Relaxed structures from a DFT study of an adlayer of EtCp on Ru(10-11)

They can include metastable forms and reference structures, such as a clean host or a free molecule. Learned potentials proposed many of the starting structures, and made any amorphous part.

A slab (C21H27Ru56), relaxed in rev-vdW-DF2 with the first 28 atoms held:
104
Lattice="9.7555 0 0 -4.8777 9.4871 0 0 0 27.5" pbc="T T F"
Ru 3.493 0 6
Ru 8.371 1.355 6
Ru 3.493 2.711 6
Ru -1.385 4.066 6
Ru 3.493 5.421 6
Ru -1.385 6.777 6
Ru 3.493 8.132 6
Ru 0.866 0 6.343
Ru 5.743 1.355 6.343
Ru 0.866 2.711 6.343
Ru 5.744 4.066 6.343
Ru 0.866 5.421 6.343
Ru 5.744 6.777 6.343
Ru 0.866 8.132 6.343
Ru 7.241 0 8.058
Ru 2.363 1.355 8.058
Ru 7.241 2.711 8.058
Ru 2.363 4.066 8.058
Ru -2.515 5.421 8.058
Ru 2.363 6.777 8.058
Ru -2.515 8.132 8.058
Ru 4.614 0 8.401
Ru -0.264 1.355 8.401
Ru 4.614 2.711 8.401
Ru -0.264 4.066 8.401
Ru 4.614 5.421 8.401
Ru -0.264 6.777 8.401
Ru 4.614 8.132 8.401
Ru 1.215 0.005 10.147
Ru 6.093 1.36 10.12
Ru 1.198 2.729 10.111
Ru 1.21 5.424 10.133
Ru 6.121 6.783 10.14
Ru 1.215 8.137 10.128
Ru 6.104 4.07 10.162
Ru 8.35 0.001 10.478
Ru 3.467 1.371 10.484
Ru 8.344 2.73 10.489
Ru 3.48 4.071 10.502
Ru -1.408 5.441 10.481
Ru 3.483 6.764 10.49
Ru -1.403 8.139 10.486
Ru 0.166 1.384 12.145
Ru 0.142 9.483 12.116
Ru 5.016 2.636 12.175
Ru 0.148 4.097 12.172
Ru 5.037 5.421 12.157
Ru 0.223 6.808 12.181
Ru 5.06 8.12 12.171
Ru 7.243 1.319 12.409
Ru 2.357 2.707 12.419
Ru 2.387 8.181 12.419
Ru 2.398 0.017 12.497
Ru 2.417 5.42 12.53
Ru -2.475 6.779 12.468
Ru 7.227 4.049 12.63
C 8.875 0.785 14.043
C 3.663 3.092 14.129
C -0.871 6.743 14.139
C 4.027 8.787 14.057
C -0.949 4.367 14.235
C 3.608 4.574 14.205
C 0.466 4.784 14.229
C 5.015 5.007 14.249
C 0.49 1.256 14.252
C 5.039 2.629 14.326
C -1.79 5.594 14.27
C 0.522 6.272 14.288
C 5.427 8.388 14.259
C 5.907 3.819 14.412
C 1.403 0.099 14.475
H 8.052 1.344 14.531
H 2.863 2.486 14.598
H -1.112 7.692 14.617
H 3.231 8.223 14.57
H 0.673 2.197 14.775
H 1.153 4.195 14.842
H 5.228 5.895 14.843
H 5.681 7.486 14.814
H 4.585 0.623 14.902
H -1.197 3.5 14.852
H 6.29 0.989 14.994
H 2.955 4.997 14.984
H -2.559 5.673 15.042
C 5.296 1.417 15.193
H 6.61 3.811 15.258
H 1.191 8.06 15.262
H 2.356 6.734 15.39
C 1.281 6.971 15.408
C 2.155 0.118 15.802
H 2.732 1.048 15.893
H -1.99 8.783 15.857
C 5.184 1.735 16.691
C 0.723 6.59 16.789
H 4.227 2.226 16.931
H -0.344 6.847 16.872
C 1.206 0.017 17.007
H 0.472 0.839 17.002
H 5.99 2.412 17.014
H 0.823 5.51 16.976
H -4.233 8.558 17.001
H 5.255 0.816 17.293
H 1.266 7.122 17.585
H 1.769 0.071 17.952

A slab (C21H27Ru56), relaxed in rev-vdW-DF2 with the first 28 atoms held:
104
Lattice="9.7555 0 0 -4.8777 9.4871 0 0 0 27.5" pbc="T T F"
Ru 3.493 0 6
Ru 8.371 1.355 6
Ru 3.493 2.711 6
Ru -1.385 4.066 6
Ru 3.493 5.421 6
Ru -1.385 6.777 6
Ru 3.493 8.132 6
Ru 0.866 0 6.343
Ru 5.743 1.355 6.343
Ru 0.866 2.711 6.343
Ru 5.744 4.066 6.343
Ru 0.866 5.421 6.343
Ru 5.744 6.777 6.343
Ru 0.866 8.132 6.343
Ru 7.241 0 8.058
Ru 2.363 1.355 8.058
Ru 7.241 2.711 8.058
Ru 2.363 4.066 8.058
Ru -2.515 5.421 8.058
Ru 2.363 6.777 8.058
Ru -2.515 8.132 8.058
Ru 4.614 0 8.401
Ru -0.264 1.355 8.401
Ru 4.614 2.711 8.401
Ru -0.264 4.066 8.401
Ru 4.614 5.421 8.401
Ru -0.264 6.777 8.401
Ru 4.614 8.132 8.401
Ru 6.101 1.363 10.106
Ru 6.086 4.08 10.104
Ru 6.079 6.785 10.132
Ru 1.211 8.127 10.119
Ru 1.238 2.72 10.154
Ru 1.231 5.427 10.168
Ru -3.672 9.486 10.158
Ru 3.479 1.356 10.468
Ru -1.381 2.72 10.485
Ru 3.467 4.057 10.461
Ru -1.389 5.423 10.481
Ru 3.467 6.797 10.519
Ru -1.404 8.11 10.482
Ru 3.458 9.483 10.507
Ru 5.031 0.003 12.089
Ru 5.074 2.68 12.139
Ru 0.189 1.364 12.179
Ru 0.169 4.052 12.173
Ru 5.024 5.409 12.164
Ru 0.149 6.832 12.215
Ru 5.03 8.158 12.244
Ru 2.408 0 12.4
Ru 7.261 1.346 12.441
Ru 7.231 4.07 12.414
Ru -2.515 6.832 12.415
Ru 2.445 2.693 12.474
Ru 2.357 8.175 12.49
Ru 2.372 5.425 12.642
C -1.14 6.147 14.015
C -1.094 4.668 14.077
C 0.304 0.786 14.245
C 8.701 1.336 14.22
C 4.178 2.675 14.229
C 5.533 3.244 14.182
C 5.432 4.717 14.182
C 3.993 5.06 14.219
C 7.737 0.225 14.3
C 3.219 3.786 14.292
C 0.305 4.303 14.279
C 3.652 8.456 14.282
C 0.183 6.674 14.369
C 5.088 8.795 14.354
C 1.12 5.536 14.45
H -2.007 6.683 14.476
H 3.119 0.852 14.745
H 8.499 2.282 14.717
H 6.317 2.723 14.743
H -1.835 4.143 14.701
H 1.074 1.311 14.822
H 0.559 3.39 14.821
H 6.114 5.308 14.797
H 4.87 0.79 14.851
H 3.732 5.886 14.882
H 3.307 7.607 14.879
H 6.883 0.311 14.975
C 4.004 1.432 15.067
H 2.449 3.71 15.061
H -0.474 8.516 15.202
H 1.817 5.58 15.299
H -2.777 8.398 15.318
H 5.818 7.064 15.421
C 0.227 7.715 15.457
C -3.845 8.159 15.461
H 1.227 8.162 15.542
C 3.919 1.718 16.57
H 3.025 2.312 16.819
H -1.185 6.705 16.795
C -0.163 7.115 16.82
H 4.802 2.281 16.914
C -4.282 8.641 16.854
H 0.705 0.245 16.954
H 4.418 8.392 17.046
H 3.866 0.779 17.143
H 0.516 6.301 17.113
H -0.126 7.884 17.607
H -3.672 8.166 17.637

A slab (C21H27Ru56), relaxed in rev-vdW-DF2 with the first 28 atoms held:
104
Lattice="9.7555 0 0 -4.8777 9.4871 0 0 0 27.5" pbc="T T F"
Ru 3.493 0 6
Ru 8.371 1.355 6
Ru 3.493 2.711 6
Ru -1.385 4.066 6
Ru 3.493 5.421 6
Ru -1.385 6.777 6
Ru 3.493 8.132 6
Ru 0.866 0 6.343
Ru 5.743 1.355 6.343
Ru 0.866 2.711 6.343
Ru 5.744 4.066 6.343
Ru 0.866 5.421 6.343
Ru 5.744 6.777 6.343
Ru 0.866 8.132 6.343
Ru 7.241 0 8.058
Ru 2.363 1.355 8.058
Ru 7.241 2.711 8.058
Ru 2.363 4.066 8.058
Ru -2.515 5.421 8.058
Ru 2.363 6.777 8.058
Ru -2.515 8.132 8.058
Ru 4.614 0 8.401
Ru -0.264 1.355 8.401
Ru 4.614 2.711 8.401
Ru -0.264 4.066 8.401
Ru 4.614 5.421 8.401
Ru -0.264 6.777 8.401
Ru 4.614 8.132 8.401
Ru 6.101 1.362 10.106
Ru 6.086 4.079 10.104
Ru 6.079 6.785 10.132
Ru 1.211 8.127 10.118
Ru 1.238 2.72 10.154
Ru 1.231 5.427 10.169
Ru -3.672 9.486 10.158
Ru 3.479 1.356 10.468
Ru -1.381 2.72 10.485
Ru 3.467 4.057 10.462
Ru -1.39 5.422 10.481
Ru 3.468 6.797 10.519
Ru -1.404 8.111 10.482
Ru 3.458 9.483 10.508
Ru 5.031 0.003 12.089
Ru 5.073 2.679 12.14
Ru 0.189 1.363 12.181
Ru 0.17 4.051 12.174
Ru 5.025 5.408 12.165
Ru 0.15 6.832 12.213
Ru 5.029 8.157 12.243
Ru 2.408 0 12.4
Ru 7.261 1.346 12.441
Ru 7.23 4.07 12.413
Ru -2.514 6.832 12.415
Ru 2.445 2.693 12.475
Ru 2.357 8.175 12.49
Ru 2.373 5.425 12.641
C -1.139 6.146 14.014
C -1.09 4.667 14.075
C 0.302 0.78 14.246
C 8.702 1.335 14.221
C 4.174 2.676 14.231
C 5.532 3.24 14.183
C 5.436 4.714 14.182
C 3.998 5.062 14.217
C 7.734 0.228 14.302
C 3.219 3.792 14.291
C 0.308 4.304 14.281
C 3.643 8.457 14.284
C 0.183 6.675 14.367
C 5.081 8.789 14.354
C 1.121 5.539 14.45
H -2.007 6.681 14.476
H 8.504 2.283 14.717
H 6.313 2.717 14.745
H -1.834 4.139 14.692
H 3.12 0.85 14.75
H 1.074 1.302 14.823
H 0.563 3.392 14.822
H 6.12 5.303 14.797
H 4.869 0.802 14.882
H 3.739 5.89 14.878
H 3.294 7.61 14.882
H 6.878 0.317 14.976
C 3.995 1.44 15.077
H 2.45 3.72 15.06
H -0.483 8.514 15.198
H 1.818 5.584 15.3
H -2.788 8.393 15.323
H 5.811 7.056 15.42
C 0.223 7.717 15.455
C -3.856 8.151 15.463
H 1.22 8.169 15.539
C 3.888 1.741 16.577
H 2.98 2.32 16.809
H -1.184 6.699 16.791
C -0.165 7.116 16.817
H 4.755 2.324 16.924
C -4.3 8.63 16.854
H 0.676 0.235 16.953
H 4.403 8.37 17.046
H 0.52 6.306 17.111
H 3.847 0.808 17.16
H -0.134 7.885 17.605
H -3.686 8.164 17.64

A slab (C28H36Ru56), relaxed in rev-vdW-DF2 with the first 28 atoms held:
120
Lattice="9.7555 0 0 -4.8777 9.4871 0 0 0 27.5" pbc="T T F"
Ru 3.493 0 6
Ru 8.371 1.355 6
Ru 3.493 2.711 6
Ru -1.385 4.066 6
Ru 3.493 5.421 6
Ru -1.385 6.777 6
Ru 3.493 8.132 6
Ru 0.866 0 6.343
Ru 5.743 1.355 6.343
Ru 0.866 2.711 6.343
Ru 5.744 4.066 6.343
Ru 0.866 5.421 6.343
Ru 5.744 6.777 6.343
Ru 0.866 8.132 6.343
Ru 7.241 0 8.058
Ru 2.363 1.355 8.058
Ru 7.241 2.711 8.058
Ru 2.363 4.066 8.058
Ru -2.515 5.421 8.058
Ru 2.363 6.777 8.058
Ru -2.515 8.132 8.058
Ru 4.614 0 8.401
Ru -0.264 1.355 8.401
Ru 4.614 2.711 8.401
Ru -0.264 4.066 8.401
Ru 4.614 5.421 8.401
Ru -0.264 6.777 8.401
Ru 4.614 8.132 8.401
Ru 1.214 0.016 10.146
Ru 1.207 2.714 10.108
Ru 1.202 5.432 10.103
Ru 6.092 6.783 10.138
Ru 6.103 1.368 10.178
Ru 6.101 4.056 10.168
Ru 1.21 8.13 10.15
Ru 8.357 0.018 10.493
Ru 3.484 1.368 10.519
Ru 8.331 2.688 10.468
Ru 3.489 4.046 10.48
Ru -1.414 5.454 10.496
Ru 3.473 6.761 10.457
Ru -1.404 8.136 10.51
Ru 5.035 0.004 12.144
Ru 0.118 4.094 12.091
Ru 4.993 5.472 12.134
Ru 5.004 8.13 12.103
Ru 0.174 1.33 12.211
Ru 0.177 6.801 12.217
Ru 5.028 2.673 12.28
Ru 2.328 2.696 12.411
Ru 2.338 5.465 12.386
Ru -2.505 6.818 12.411
Ru 2.438 8.145 12.432
Ru 7.32 1.365 12.509
Ru -2.469 9.437 12.485
Ru 7.219 4.106 12.632
C 3.655 4.836 13.986
C 3.774 3.369 14.08
C 0.518 3.705 14.12
C 0.494 8.269 14.066
H -0.352 9.031 14.073
C 0.698 2.245 14.151
C -0.918 3.989 14.182
H -3.637 9.314 14.213
C 8.121 2.703 14.283
C 4.949 5.408 14.256
C -0.625 1.622 14.367
C 5.152 3.044 14.444
H 2.794 5.39 14.433
H -3.111 6.731 14.447
H 6.994 0.187 14.536
C 5.93 4.327 14.466
C 1.841 8.622 14.483
H 3.023 2.807 14.648
H 1.205 4.354 14.646
H 1.496 1.804 14.744
H -0.764 6.565 14.749
C 0.225 6.983 14.667
H -1.24 4.845 14.773
H 4.99 6.368 14.767
C -2.736 8.934 14.753
H 7.364 2.655 15.052
C -2.744 7.535 15.088
H 6.638 4.483 15.292
H 4.586 1.204 15.385
C 2.286 7.637 15.422
C 5.266 2.043 15.58
C 1.297 6.669 15.57
C 9.05 0.819 15.671
H 6.256 1.587 15.69
H 4.817 9.418 15.652
C 2.627 0.112 15.94
H 8.034 0.465 15.86
H 3.233 7.669 15.961
H 2.677 1.186 16.104
H 2.051 4.822 16.432
C -2.258 7.362 16.377
H 0.317 5.088 16.636
C 1.292 5.603 16.637
H 0.69 2.082 16.827
C -0.338 1.699 16.88
C 4.903 2.703 16.92
H 3.878 3.112 16.904
H -2.111 6.414 16.898
C -1.952 8.65 16.916
H -1.018 2.562 16.965
H 5.584 3.536 17.156
H 4.963 1.974 17.741
H -0.424 1.111 17.807
C 1.572 6.171 18.035
H 2.57 6.63 18.084
H -0.379 9.261 18.24
H 0.833 6.941 18.298
C -1.425 8.903 18.299
H 2.576 1.396 18.608
H 1.53 5.373 18.792
H -1.382 7.945 18.843
C 2.623 0.419 19.109
H 1.591 0.058 19.229
H 3.053 0.574 20.11

A slab (C28H36Ru56), relaxed in rev-vdW-DF2 with the first 28 atoms held:
120
Lattice="9.7555 0 0 -4.8777 9.4871 0 0 0 27.5" pbc="T T F"
Ru 3.493 0 6
Ru 8.371 1.355 6
Ru 3.493 2.711 6
Ru -1.385 4.066 6
Ru 3.493 5.421 6
Ru -1.385 6.777 6
Ru 3.493 8.132 6
Ru 0.866 0 6.343
Ru 5.743 1.355 6.343
Ru 0.866 2.711 6.343
Ru 5.744 4.066 6.343
Ru 0.866 5.421 6.343
Ru 5.744 6.777 6.343
Ru 0.866 8.132 6.343
Ru 7.241 0 8.058
Ru 2.363 1.355 8.058
Ru 7.241 2.711 8.058
Ru 2.363 4.066 8.058
Ru -2.515 5.421 8.058
Ru 2.363 6.777 8.058
Ru -2.515 8.132 8.058
Ru 4.614 0 8.401
Ru -0.264 1.355 8.401
Ru 4.614 2.711 8.401
Ru -0.264 4.066 8.401
Ru 4.614 5.421 8.401
Ru -0.264 6.777 8.401
Ru 4.614 8.132 8.401
Ru 6.085 1.383 10.144
Ru 1.208 2.71 10.127
Ru 6.086 4.065 10.14
Ru 1.212 5.443 10.119
Ru 1.215 0.014 10.161
Ru 6.094 6.77 10.166
Ru 1.207 8.123 10.165
Ru 8.343 0.013 10.489
Ru 3.492 1.364 10.502
Ru 8.328 2.707 10.47
Ru 3.452 4.066 10.48
Ru -1.388 5.449 10.506
Ru 3.487 6.785 10.469
Ru -1.415 8.131 10.521
Ru 5.057 0.027 12.136
Ru 0.151 1.36 12.123
Ru 0.131 4.082 12.105
Ru 5.002 5.4 12.158
Ru 5.01 8.131 12.151
Ru 5.038 2.715 12.252
Ru 0.151 6.774 12.254
Ru 2.394 2.683 12.439
Ru 2.356 5.425 12.44
Ru 7.313 1.392 12.521
Ru 7.272 4.114 12.479
Ru -2.536 6.776 12.465
Ru 2.404 8.13 12.46
Ru -2.475 9.485 12.451
C -1.012 3.507 13.935
H 0.063 4.037 13.889
H 0.061 1.533 14.042
C 0.489 8.33 14.028
H 4.828 8.263 13.991
H -0.254 9.217 13.954
C -0.95 2.039 14.201
C 4.767 4.077 14.154
C 3.769 5.177 14.19
C -3.768 8.066 14.165
C 4.057 2.817 14.4
C 2.468 4.558 14.397
H 1.64 0.782 14.478
C 2.625 3.112 14.503
H 3.979 6.142 14.645
C 1.826 8.526 14.579
H 7.127 0.043 14.661
H 5.726 4.19 14.662
H -1.13 6.949 14.708
C -0.066 7.169 14.688
C -3.064 9.225 14.747
H 1.665 5.075 14.906
C -1.721 4.082 15.053
H 5.779 6.008 15.091
C -3.571 7.006 15.147
H 5.73 1.716 15.187
H 1.985 2.545 15.19
H -1.891 5.144 15.196
H 4.186 0.864 15.307
C 4.658 1.85 15.392
C 8.348 1.856 15.568
C 1.994 7.551 15.615
C 0.857 6.766 15.723
H 3.956 9.272 15.881
C 7.804 3.073 16.004
C -2.551 8.85 15.997
C -2.894 7.505 16.261
H 2.873 7.466 16.253
H 0.265 4.795 16.379
C 8.706 0.708 16.465
H 2.835 0.022 16.702
C 4.46 2.368 16.827
C 0.615 5.75 16.808
H -0.034 0.917 16.859
H 7.327 3.231 16.972
H 4.904 3.369 16.955
H 3.392 2.446 17.084
H 2.682 5.122 17.136
H 6.746 0.235 17.302
H -2.394 5.748 17.398
H -0.228 6.099 17.425
C 7.761 0.483 17.645
H 4.937 1.691 17.554
C -2.737 6.784 17.567
C 1.819 5.491 17.712
H 4.917 6.227 17.769
H 2.132 6.406 18.239
H -1.963 7.279 18.177
H 7.701 1.376 18.286
H 3.238 9.138 18.271
C 5.697 6.742 18.351
H 1.574 4.734 18.472
H 5.338 7.76 18.564
H 5.816 6.21 19.308

A slab (C28H36Ru56), relaxed in rev-vdW-DF2 with the first 28 atoms held:
120
Lattice="9.7555 0 0 -4.8777 9.4871 0 0 0 27.5" pbc="T T F"
Ru 3.493 0 6
Ru 8.371 1.355 6
Ru 3.493 2.711 6
Ru -1.385 4.066 6
Ru 3.493 5.421 6
Ru -1.385 6.777 6
Ru 3.493 8.132 6
Ru 0.866 0 6.343
Ru 5.743 1.355 6.343
Ru 0.866 2.711 6.343
Ru 5.744 4.066 6.343
Ru 0.866 5.421 6.343
Ru 5.744 6.777 6.343
Ru 0.866 8.132 6.343
Ru 7.241 0 8.058
Ru 2.363 1.355 8.058
Ru 7.241 2.711 8.058
Ru 2.363 4.066 8.058
Ru -2.515 5.421 8.058
Ru 2.363 6.777 8.058
Ru -2.515 8.132 8.058
Ru 4.614 0 8.401
Ru -0.264 1.355 8.401
Ru 4.614 2.711 8.401
Ru -0.264 4.066 8.401
Ru 4.614 5.421 8.401
Ru -0.264 6.777 8.401
Ru 4.614 8.132 8.401
Ru 6.082 1.365 10.134
Ru 6.073 4.07 10.093
Ru 1.219 5.442 10.116
Ru 6.095 6.775 10.146
Ru 1.234 0.011 10.159
Ru 1.217 2.703 10.159
Ru 1.205 8.127 10.162
Ru 8.357 0.032 10.503
Ru 3.498 1.349 10.491
Ru 8.338 2.714 10.49
Ru 3.452 4.06 10.471
Ru -1.377 5.443 10.501
Ru 3.494 6.807 10.474
Ru -1.411 8.123 10.515
Ru 5.042 0.004 12.142
Ru 0.11 4.064 12.123
Ru 5.014 5.417 12.112
Ru 0.134 1.399 12.185
Ru 5.013 2.705 12.181
Ru 0.164 6.774 12.237
Ru 5.029 8.143 12.167
Ru 2.378 5.427 12.43
Ru -2.514 6.774 12.439
Ru 2.416 8.133 12.441
Ru 2.423 2.694 12.472
Ru 7.242 4.08 12.455
Ru -2.481 9.484 12.461
Ru 7.281 1.385 12.586
C 0.477 8.216 14.022
H 5.003 8.418 14.048
H -0.192 9.165 13.99
C 4.878 4.219 14.052
C 3.898 5.332 14.121
C -0.04 2.196 14.195
C -0.107 3.68 14.196
C -3.625 8.141 14.218
C 4.153 2.952 14.314
C -1.501 4.064 14.339
C 7.468 2.837 14.394
C 2.613 4.755 14.415
C 8.366 1.692 14.521
C 2.745 3.306 14.484
H 4.127 6.309 14.535
H 2.427 9.213 14.468
H 5.81 4.357 14.588
C 1.813 8.322 14.602
H -1.213 6.903 14.686
C -0.158 7.135 14.748
H 1.972 0.742 14.787
H 0.736 1.747 14.804
H 0.609 4.248 14.765
H 5.854 5.974 14.83
H -1.782 4.96 14.894
H 5.514 1.371 15.04
H 6.56 2.816 14.967
H 1.914 5.324 15.017
C -3.479 6.932 15.036
C -2.926 9.17 15.02
H 2.163 2.744 15.218
C 4.633 1.946 15.35
H 3.838 1.2 15.461
C 1.883 7.463 15.717
C 0.682 6.747 15.83
H 8.968 0.103 15.889
C 8.309 0.991 15.884
H 7.295 0.641 16.12
C -2.843 7.239 16.218
C -2.467 8.605 16.217
H 2.743 7.378 16.385
H 5.685 3.389 16.642
C 4.878 2.642 16.702
H 0.843 4.803 16.762
H -0.007 2.342 16.864
H -0.729 5.563 16.918
C 0.35 5.779 16.935
C 8.733 1.95 17.009
H 3.975 3.172 17.04
H -2.649 6.541 17.034
H 4.118 0.044 17.144
H 8.048 2.81 17.069
H 2.176 1.73 17.277
C -1.789 9.231 17.401
H 5.164 1.915 17.478
C 2.321 0.921 18.008
H 8.706 1.429 17.978
H -1.681 8.448 18.169
H 1.326 0.595 18.341
C 0.767 6.276 18.324
H 1.857 6.41 18.389
H 0.3 7.244 18.557
H 2.855 1.343 18.873
H 0.474 5.554 19.099

A slab (C28H36Ru56), relaxed in rev-vdW-DF2 with the first 28 atoms held:
120
Lattice="9.7555 0 0 -4.8777 9.4871 0 0 0 27.5" pbc="T T F"
Ru 3.493 0 6
Ru 8.371 1.355 6
Ru 3.493 2.711 6
Ru -1.385 4.066 6
Ru 3.493 5.421 6
Ru -1.385 6.777 6
Ru 3.493 8.132 6
Ru 0.866 0 6.343
Ru 5.743 1.355 6.343
Ru 0.866 2.711 6.343
Ru 5.744 4.066 6.343
Ru 0.866 5.421 6.343
Ru 5.744 6.777 6.343
Ru 0.866 8.132 6.343
Ru 7.241 0 8.058
Ru 2.363 1.355 8.058
Ru 7.241 2.711 8.058
Ru 2.363 4.066 8.058
Ru -2.515 5.421 8.058
Ru 2.363 6.777 8.058
Ru -2.515 8.132 8.058
Ru 4.614 0 8.401
Ru -0.264 1.355 8.401
Ru 4.614 2.711 8.401
Ru -0.264 4.066 8.401
Ru 4.614 5.421 8.401
Ru -0.264 6.777 8.401
Ru 4.614 8.132 8.401
Ru 6.075 1.338 10.07
Ru 6.087 4.085 10.095
Ru 1.231 -0.001 10.152
Ru 1.208 2.725 10.165
Ru 1.202 5.407 10.174
Ru 6.089 6.779 10.153
Ru 1.216 8.154 10.161
Ru 8.386 0.012 10.504
Ru 3.444 1.365 10.466
Ru -1.403 2.731 10.502
Ru 3.479 4.099 10.47
Ru -1.379 5.411 10.508
Ru 3.467 6.798 10.525
Ru -1.406 8.131 10.482
Ru 5.011 0.022 12.116
Ru 5.022 2.71 12.063
Ru 5.033 5.406 12.146
Ru 0.139 6.795 12.141
Ru 0.119 1.367 12.176
Ru 5.055 8.142 12.195
Ru 0.161 4.024 12.344
Ru 7.248 1.376 12.44
Ru 7.213 4.073 12.415
Ru 2.437 2.748 12.474
Ru 2.393 5.437 12.454
Ru -2.478 6.775 12.478
Ru 2.399 8.164 12.487
Ru 2.391 0.057 12.571
C 4.954 1.245 13.997
C 4.218 2.521 14.106
H 0.046 6.838 14.052
C 1.208 6.885 14.103
C 5.769 7.002 14.07
H 5.061 7.919 14.119
C 3.958 0.162 14.191
C -1.278 3.896 14.213
C 8.142 1.546 14.342
C -0.177 1.801 14.271
C 7.443 2.83 14.26
H 4.105 5.503 14.258
C 5.161 5.721 14.442
C 2.848 2.21 14.467
C -0.001 3.258 14.527
H 4.675 3.413 14.522
H 5.862 1.173 14.591
H 1.458 4.724 14.574
H -0.578 8.717 14.636
C 2.704 0.757 14.671
H -1.48 4.848 14.701
C 1.865 5.72 14.673
C 1.829 8.039 14.749
H 0.467 1.091 14.777
H 6.532 3.005 14.829
H 7.776 0.72 14.95
C -2.77 7.066 14.874
H 1.334 8.993 14.861
H -2.131 7.921 14.978
H 2.336 2.899 15.126
C 5.847 5.22 15.579
C 2.698 6.165 15.732
C 2.711 7.551 15.774
C -2.824 6.05 15.867
C 0.349 3.625 16
C 2.176 0.405 16.072
H -3.293 8.969 16.119
H 5.534 4.368 16.187
H 0.161 4.696 16.152
H 1.4 3.476 16.293
H 4.134 9.071 16.289
H 1.507 1.213 16.39
H 3.251 5.518 16.413
H 8.165 2.974 16.814
C 3.432 8.38 16.791
H -0.881 8.98 16.914
H 3.943 1.266 17.021
H -0.319 1.755 16.959
C -0.515 2.834 16.998
H -1.074 6.628 16.959
C 3.329 0.351 17.087
H 6.764 0.418 17.104
C -1.997 6.044 17.118
H -1.686 5.022 17.374
H 4.054 7.714 17.412
C 2.484 9.188 17.689
H -0.294 3.176 18.022
H 2.943 0.277 18.115
H -3.124 7.641 18.109
H 1.783 8.519 18.211
C -2.776 6.619 18.313
H 7.922 0.274 18.444
H 6.093 6.002 18.527
H -2.149 6.642 19.218
